Relaxed surfaces of Ni2Cu14Te15 (Pm)

Miller indices refer to the conventional cell with roughly a = 10.6 Å, b = 10.6 Å, c = 6.5 Å, beta = 90.0°. A slab's termination, or an adsorbate's site, needn't be the most stable one. Unless it was free, the lattice is the bulk crystal's, which may come from another functional.

A (001) slab (28 Cu, 4 Ni and 30 Te atoms), relaxed in RPBE with the first 15 atoms held:
62
Lattice="10.5693 0 0 0 10.5575 0 0 0 23.9655" pbc="T T F"
Te 5.285 0 10.816
Te 2.422 2.446 10.754
Te 7.995 2.543 10.813
Te 5.232 5.279 10.809
Te 10.533 5.279 10.815
Te 7.995 8.014 10.813
Te 2.422 8.111 10.754
Te 2.538 0 13.149
Te 7.939 0 13.169
Te 10.542 2.57 13.16
Te 5.207 2.664 13.217
Te 2.607 5.279 13.206
Te 7.841 5.279 13.225
Te 5.207 7.893 13.217
Te 10.542 7.987 13.16
Te 2.514 0 7.04
Te 7.842 0 6.98
Te 0.018 2.621 7.005
Te 0.018 7.937 7.005
Te 5.227 2.683 7.104
Te 2.679 5.279 7.087
Te 7.866 5.279 7.112
Te 5.227 7.874 7.104
Ni 1.312 1.365 8.726
Ni 1.312 9.192 8.726
Cu 9.187 1.333 8.787
Cu 9.187 9.225 8.787
Cu 3.925 1.285 8.907
Cu 6.576 1.306 8.911
Cu 9.242 3.94 8.905
Cu 1.266 3.971 8.906
Cu 1.266 6.586 8.906
Cu 9.242 6.618 8.905
Cu 3.925 9.273 8.907
Cu 6.576 9.251 8.911
Cu 3.888 3.921 9.017
Cu 6.593 3.936 8.992
Cu 3.888 6.637 9.017
Cu 6.593 6.621 8.992
Ni 1.275 1.291 14.892
Ni 1.275 9.267 14.892
Cu 6.57 1.303 15.04
Cu 1.224 3.948 15.041
Cu 9.199 3.94 15.05
Cu 1.224 6.61 15.041
Cu 9.199 6.618 15.05
Cu 6.57 9.254 15.04
Cu 3.903 1.288 15.06
Cu 9.236 1.3 15.067
Cu 3.85 3.916 15.148
Cu 6.559 3.933 15.149
Cu 3.85 6.641 15.148
Cu 6.559 6.624 15.149
Cu 3.903 9.27 15.06
Cu 9.236 9.258 15.067
Te 5.267 0 16.935
Te 2.388 2.459 16.855
Te 7.956 2.538 16.937
Te 5.18 5.279 16.933
Te 10.498 5.279 16.929
Te 7.956 8.019 16.937
Te 2.388 8.099 16.855

A (001) slab (28 Cu, 4 Ni and 30 Te atoms), relaxed in RPBE with the first 31 atoms held:
62
Lattice="10.5693 0 0 0 10.5575 0 0 0 23.9655" pbc="T T F"
Te 7.842 0 5.73
Te 2.514 0 5.79
Te 0.018 2.621 5.755
Te 2.679 5.279 5.837
Te 0.018 7.937 5.755
Te 5.227 2.683 5.854
Te 7.866 5.279 5.862
Te 5.227 7.874 5.854
Cu 9.187 1.333 7.537
Ni 1.312 1.365 7.476
Ni 1.312 9.192 7.476
Cu 9.187 9.225 7.537
Cu 3.925 1.285 7.657
Cu 6.576 1.306 7.661
Cu 6.593 3.936 7.742
Cu 9.242 3.94 7.655
Cu 1.266 3.971 7.656
Cu 1.266 6.586 7.656
Cu 6.593 6.621 7.742
Cu 9.242 6.618 7.655
Cu 3.925 9.273 7.657
Cu 6.576 9.251 7.661
Cu 3.888 3.921 7.767
Cu 3.888 6.637 7.767
Te 2.422 2.446 9.504
Te 2.422 8.111 9.504
Te 5.285 0 9.566
Te 7.995 2.543 9.563
Te 5.232 5.279 9.559
Te 10.533 5.279 9.565
Te 7.995 8.014 9.563
Te 7.941 0 14.658
Te 2.477 0 14.973
Te 0.214 2.819 14.972
Te 0.214 7.738 14.972
Te 5.139 2.93 15.051
Te 7.812 5.279 15.1
Te 5.139 7.628 15.051
Te 2.657 5.279 15.295
Cu 6.608 1.31 16.518
Cu 9.24 1.347 16.47
Cu 6.608 9.247 16.518
Cu 9.24 9.21 16.47
Ni 1.39 1.43 16.672
Ni 1.39 9.128 16.672
Cu 3.979 1.295 16.798
Cu 3.979 9.262 16.798
Cu 9.276 3.943 16.86
Cu 9.276 6.614 16.86
Cu 6.608 3.932 17.047
Cu 6.608 6.626 17.047
Cu 3.928 3.903 17.23
Cu 1.27 3.952 17.218
Cu 1.27 6.606 17.218
Cu 3.928 6.655 17.23
Te 5.54 0 18.579
Te 8.007 2.316 18.582
Te 8.007 8.242 18.582
Te 2.557 2.303 18.794
Te 2.557 8.255 18.794
Te 5.352 5.279 18.926
Te 10.31 5.279 18.898

A (001) slab (28 Cu, 4 Ni and 30 Te atoms), relaxed in RPBE with the first 31 atoms held:
62
Lattice="10.5693 0 0 0 10.5575 0 0 0 23.9655" pbc="T T F"
Te 5.267 0 5.781
Te 7.956 2.538 5.779
Te 5.18 5.279 5.782
Te 10.498 5.279 5.786
Te 7.956 8.019 5.779
Te 2.388 2.459 5.861
Te 2.388 8.099 5.861
Cu 9.236 1.3 7.649
Cu 3.85 3.916 7.567
Cu 6.559 3.933 7.567
Cu 3.85 6.641 7.567
Cu 6.559 6.624 7.567
Cu 9.236 9.258 7.649
Cu 3.903 1.288 7.655
Cu 6.57 1.303 7.676
Cu 1.224 3.948 7.674
Cu 9.199 3.94 7.666
Cu 1.224 6.61 7.674
Cu 9.199 6.618 7.666
Cu 3.903 9.27 7.655
Cu 6.57 9.254 7.676
Ni 1.275 1.291 7.823
Ni 1.275 9.267 7.823
Te 7.939 0 9.547
Te 5.207 2.664 9.499
Te 2.607 5.279 9.509
Te 7.841 5.279 9.49
Te 5.207 7.893 9.499
Te 2.538 0 9.566
Te 10.542 2.57 9.555
Te 10.542 7.987 9.555
Te 5.253 5.279 14.9
Te 10.207 5.279 14.924
Te 2.457 2.298 15.032
Te 2.457 8.259 15.032
Te 7.902 2.312 15.245
Te 7.902 8.245 15.245
Te 5.436 0 15.252
Cu 3.827 3.903 16.593
Cu 1.168 3.95 16.602
Cu 1.168 6.607 16.602
Cu 3.827 6.655 16.593
Cu 6.506 3.931 16.78
Cu 6.506 6.626 16.78
Cu 3.875 1.295 17.033
Cu 9.174 3.942 16.961
Cu 9.174 6.616 16.961
Cu 3.875 9.262 17.033
Ni 1.284 1.427 17.152
Ni 1.284 9.131 17.152
Cu 6.505 1.31 17.313
Cu 6.505 9.247 17.313
Cu 9.138 1.346 17.356
Cu 9.138 9.212 17.356
Te 2.551 5.279 18.526
Te 7.715 5.279 18.724
Te 5.036 2.931 18.776
Te 5.036 7.626 18.776
Te 2.373 0 18.854
Te 0.112 2.822 18.851
Te 0.112 7.735 18.851
Te 7.84 0 19.171

A (001) slab with H added as an adsorbate (28 Cu, 1 H, 4 Ni and 30 Te atoms), relaxed in RPBE with the first 31 atoms held:
63
Lattice="0 10.5575 0 -10.5693 0 0 0 0 23.9655" pbc="T T F"
Te -5.302 0 5.781
Te -2.613 2.538 5.779
Te -5.389 5.279 5.782
Te -0.072 5.279 5.786
Te -2.613 8.019 5.779
Te -8.181 2.459 5.861
Te -8.181 8.099 5.861
Cu -1.333 1.3 7.649
Cu -6.719 3.916 7.567
Cu -4.011 3.933 7.567
Cu -6.719 6.641 7.567
Cu -4.011 6.624 7.567
Cu -1.333 9.258 7.649
Cu -6.666 1.288 7.655
Cu -4 1.303 7.676
Cu -9.345 3.948 7.674
Cu -1.37 3.94 7.666
Cu -9.345 6.61 7.674
Cu -1.37 6.618 7.666
Cu -6.666 9.27 7.655
Cu -4 9.254 7.676
Ni -9.294 1.291 7.823
Ni -9.294 9.267 7.823
Te -2.63 0 9.547
Te -5.363 2.664 9.499
Te -7.963 5.279 9.509
Te -2.728 5.279 9.49
Te -5.363 7.893 9.499
Te -8.031 0 9.566
Te -0.028 2.57 9.555
Te -0.028 7.987 9.555
Te -0.32 5.279 14.605
Te -5.361 5.279 14.7
Te -8.041 2.253 14.828
Te -8.041 8.304 14.828
Te -2.791 2.269 14.982
Te -2.791 8.289 14.982
Te -5.238 0 15.123
Cu -9.402 3.925 16.309
Cu -9.402 6.632 16.309
Cu -6.754 3.901 16.419
Cu -6.754 6.656 16.419
H -10.433 0 16.544
Cu -4.082 3.929 16.565
Cu -1.411 3.908 16.579
Cu -4.082 6.629 16.565
Cu -1.411 6.649 16.579
Ni -9.419 1.319 16.808
Ni -9.419 9.239 16.808
Cu -6.749 1.315 16.961
Cu -1.453 1.301 17.029
Cu -6.749 9.243 16.961
Cu -1.453 9.257 17.029
Cu -4.091 1.322 17.156
Cu -4.091 9.236 17.156
Te -8.113 5.279 18.297
Te -2.747 5.279 18.422
Te -10.504 2.886 18.524
Te -10.504 7.672 18.524
Te -8.289 0 18.648
Te -5.534 2.983 18.606
Te -5.534 7.575 18.606
Te -2.705 0 18.945

A (001) slab with H added as an adsorbate (28 Cu, 1 H, 4 Ni and 30 Te atoms), relaxed in RPBE with the first 31 atoms held:
63
Lattice="0 10.5575 0 -10.5693 0 0 0 0 23.9655" pbc="T T F"
Te -2.727 0 5.73
Te -8.056 0 5.79
Te -10.551 2.621 5.755
Te -7.891 5.279 5.837
Te -10.551 7.937 5.755
Te -5.343 2.683 5.854
Te -2.703 5.279 5.862
Te -5.343 7.874 5.854
Cu -1.382 1.333 7.537
Ni -9.258 1.365 7.476
Ni -9.258 9.192 7.476
Cu -1.382 9.225 7.537
Cu -6.644 1.285 7.657
Cu -3.993 1.306 7.661
Cu -3.976 3.936 7.742
Cu -1.328 3.94 7.655
Cu -9.303 3.971 7.656
Cu -9.303 6.586 7.656
Cu -3.976 6.621 7.742
Cu -1.328 6.618 7.655
Cu -6.644 9.273 7.657
Cu -3.993 9.251 7.661
Cu -6.681 3.921 7.767
Cu -6.681 6.637 7.767
Te -8.147 2.446 9.504
Te -8.147 8.111 9.504
Te -5.284 0 9.566
Te -2.574 2.543 9.563
Te -5.338 5.279 9.559
Te -0.036 5.279 9.565
Te -2.574 8.014 9.563
Te -2.559 0 14.947
Te -8.105 0 15.21
Te -10.362 2.862 15.317
Te -5.387 2.949 15.262
Te -5.387 7.609 15.262
Te -10.362 7.695 15.317
Te -2.631 5.279 15.411
Te -7.966 5.279 15.551
Cu -3.937 1.322 16.746
Cu -3.937 9.236 16.746
Cu -6.598 1.308 16.938
Cu -1.293 1.298 16.859
Cu -6.598 9.25 16.938
Cu -1.293 9.259 16.859
Ni -9.265 1.314 17.036
Ni -9.265 9.244 17.036
Cu -1.278 3.919 17.243
Cu -1.278 6.639 17.243
H -10.284 0 17.33
Cu -3.946 3.934 17.286
Cu -3.946 6.624 17.286
Cu -6.619 3.901 17.435
Cu -6.619 6.656 17.435
Cu -9.267 3.924 17.517
Cu -9.267 6.634 17.517
Te -5.085 0 18.773
Te -2.636 2.308 18.887
Te -2.636 8.249 18.887
Te -7.922 2.271 19.032
Te -7.922 8.286 19.032
Te -5.225 5.279 19.156
Te -0.182 5.279 19.224

A (001) slab with H added as an adsorbate (28 Cu, 1 H, 4 Ni and 30 Te atoms), relaxed in RPBE with the first 31 atoms held:
63
Lattice="0 10.5575 0 -10.5693 0 0 0 0 23.9655" pbc="T T F"
Te -2.727 0 5.73
Te -8.056 0 5.79
Te -10.551 2.621 5.755
Te -7.891 5.279 5.837
Te -10.551 7.937 5.755
Te -5.343 2.683 5.854
Te -2.703 5.279 5.862
Te -5.343 7.874 5.854
Cu -1.382 1.333 7.537
Ni -9.258 1.365 7.476
Ni -9.258 9.192 7.476
Cu -1.382 9.225 7.537
Cu -6.644 1.285 7.657
Cu -3.993 1.306 7.661
Cu -3.976 3.936 7.742
Cu -1.328 3.94 7.655
Cu -9.303 3.971 7.656
Cu -9.303 6.586 7.656
Cu -3.976 6.621 7.742
Cu -1.328 6.618 7.655
Cu -6.644 9.273 7.657
Cu -3.993 9.251 7.661
Cu -6.681 3.921 7.767
Cu -6.681 6.637 7.767
Te -8.147 2.446 9.504
Te -8.147 8.111 9.504
Te -5.284 0 9.566
Te -2.574 2.543 9.563
Te -5.338 5.279 9.559
Te -0.036 5.279 9.565
Te -2.574 8.014 9.563
Te -2.418 0.141 14.871
Te -8.012 0.141 15.303
Te -10.016 2.97 15.309
Te -5.179 3.093 15.266
Te -5.178 7.745 15.266
Te -10.015 7.868 15.31
Te -2.382 5.42 15.377
Te -7.658 5.421 15.566
Cu -3.741 1.448 16.747
Cu -1.135 1.484 16.688
Cu -3.74 9.391 16.747
Cu -1.134 9.354 16.687
Cu -6.386 1.457 16.946
Cu -6.385 9.381 16.945
Ni -9.101 1.468 17.145
Ni -9.1 9.371 17.145
Cu -3.673 4.069 17.242
Cu -0.995 4.064 17.187
Cu -3.672 6.77 17.243
Cu -0.994 6.775 17.188
Cu -8.991 4.084 17.523
Cu -6.339 4.051 17.48
Cu -8.99 6.756 17.526
Cu -6.338 6.789 17.481
H -9.374 0.14 18.034
Te -4.905 0.14 18.768
Te -2.348 2.439 18.82
Te -2.347 8.401 18.82
Te -7.664 2.451 19.064
Te -7.662 8.39 19.065
Te -10.524 5.418 19.199
Te -4.886 5.419 19.155

A (001) slab with S added as an adsorbate (28 Cu, 4 Ni, 1 S and 30 Te atoms), relaxed in RPBE with the first 31 atoms held:
63
Lattice="0 10.5575 0 -10.5693 0 0 0 0 23.9655" pbc="T T F"
Te -2.727 0 5.73
Te -8.056 0 5.79
Te -10.551 2.621 5.755
Te -7.891 5.279 5.837
Te -10.551 7.937 5.755
Te -5.343 2.683 5.854
Te -2.703 5.279 5.862
Te -5.343 7.874 5.854
Cu -1.382 1.333 7.537
Ni -9.258 1.365 7.476
Ni -9.258 9.192 7.476
Cu -1.382 9.225 7.537
Cu -6.644 1.285 7.657
Cu -3.993 1.306 7.661
Cu -3.976 3.936 7.742
Cu -1.328 3.94 7.655
Cu -9.303 3.971 7.656
Cu -9.303 6.586 7.656
Cu -3.976 6.621 7.742
Cu -1.328 6.618 7.655
Cu -6.644 9.273 7.657
Cu -3.993 9.251 7.661
Cu -6.681 3.921 7.767
Cu -6.681 6.637 7.767
Te -8.147 2.446 9.504
Te -8.147 8.111 9.504
Te -5.284 0 9.566
Te -2.574 2.543 9.563
Te -5.338 5.279 9.559
Te -0.036 5.279 9.565
Te -2.574 8.014 9.563
Te -7.884 5.334 14.861
Te -8.127 0.057 15.104
Te -0.23 2.494 15.075
Te -5.189 2.581 15.121
Te -2.748 5.334 15.111
Te -5.189 8.089 15.12
Te -0.231 8.176 15.073
Te -2.775 0.057 15.274
Cu -9.316 4.014 16.632
Cu -9.316 6.657 16.63
Cu -6.691 4.002 16.799
Cu -6.691 6.668 16.798
Ni -9.361 1.373 16.89
Cu -6.694 1.36 16.915
Cu -1.377 3.99 16.929
Cu -1.377 6.679 16.928
Ni -9.363 9.297 16.888
Cu -6.694 9.311 16.913
Cu -4.031 4.007 17.005
Cu -4.031 6.663 17.004
Cu -4.042 1.376 17.223
Cu -1.378 1.363 17.209
Cu -4.042 9.294 17.221
Cu -1.379 9.306 17.207
S -10.401 0.055 18.35
Te -8.111 7.897 18.65
Te -8.11 2.774 18.652
Te -10.464 5.337 18.678
Te -5.493 5.335 18.745
Te -5.554 0.055 18.925
Te -2.678 2.844 18.934
Te -2.679 7.826 18.933
